Relaxed crystal structures

Mo3Os (Pm-3n), relaxed in PBE:
{"group": "Pm-3n", "cell": {"a": 4.991}, "sites": [["Mo", "6c", 0.25, 0, 0.5], ["Os", "2a", 0, 0, 0]]}

Mo2OsB2 (P4/mbm), relaxed in PBE:
{"group": "P4/mbm", "cell": {"a": 5.992, "c": 3.129}, "sites": [["Mo", "4h", 0.1693, 0.6693, 0.5], ["Os", "2a", 0, 0, 0], ["B", "4g", 0.3869, 0.8869, 0]]}

Mo2ReB2 (P4/mbm), relaxed in PBE:
{"group": "P4/mbm", "cell": {"a": 6.005, "c": 3.136}, "sites": [["Mo", "4h", 0.1701, 0.6701, 0.5], ["Re", "2a", 0, 0, 0], ["B", "4g", 0.3844, 0.8844, 0]]}

MoReB (P4/mbm), relaxed in PBE:
{"group": "P4/mbm", "cell": {"a": 5.529, "c": 4.685}, "sites": [["Mo", "4g", 0.1681, 0.6681, 0], ["Re", "4h", 0.6682, 0.1682, 0.5], ["B", "4e", 0, 0, 0.2672]]}

MoB (I41/amd), relaxed in PBE:
{"group": "I4_1/amd", "origin": 2, "cell": {"a": 3.125, "c": 17.02}, "sites": [["Mo", "8e", 0, 0.25, 0.1782], ["B", "8e", 0, 0.25, 0.0302]]}

MoOsB (Pnma), relaxed in PBE:
{"group": "Pnma", "cell": {"a": 5.949, "b": 3.532, "c": 6.898}, "sites": [["Mo", "4c", 0.0239, 0.25, 0.1726], ["Os", "4c", 0.1535, 0.25, 0.5577], ["B", "4c", 0.774, 0.25, 0.6305]]}

MoFeB (Pnma), no spin, relaxed in PBE:
{"group": "Pnma", "cell": {"a": 5.737, "b": 3.238, "c": 6.661}, "sites": [["Mo", "4c", 0.0268, 0.25, 0.1764], ["Fe", "4c", 0.1428, 0.25, 0.5579], ["B", "4c", 0.7719, 0.25, 0.6288]]}

Mo2ReB3 (Cmcm), relaxed in PBE:
{"group": "Cmcm", "cell": {"a": 9.397, "b": 8.544, "c": 3.076}, "sites": [["Re", "4c", 0, 0.1426, 0.25], ["Mo", "8g", 0.3327, 0.1426, 0.25], ["B", "4c", 0, 0.4401, 0.25], ["B", "8g", 0.3346, 0.439, 0.25]]}

Mo2IrB2 (Pnnm), relaxed in PBE:
{"group": "Pnnm", "cell": {"a": 9.431, "b": 7.388, "c": 3.252}, "sites": [["Mo", "4g", 0.138, 0.9279, 0.5], ["Mo", "4g", 0.1309, 0.3101, 0.5], ["Ir", "4g", 0.3888, 0.121, 0.5], ["B", "4g", 0.0404, 0.1163, 0], ["B", "4g", 0.2373, 0.1239, 0]]}

WMo2B3 (Cmcm), relaxed in PBE:
{"group": "Cmcm", "cell": {"a": 9.502, "b": 8.518, "c": 3.092}, "sites": [["W", "4c", 0, 0.1452, 0.25], ["Mo", "8g", 0.3337, 0.144, 0.25], ["B", "4c", 0, 0.44, 0.25], ["B", "8g", 0.3335, 0.4399, 0.25]]}
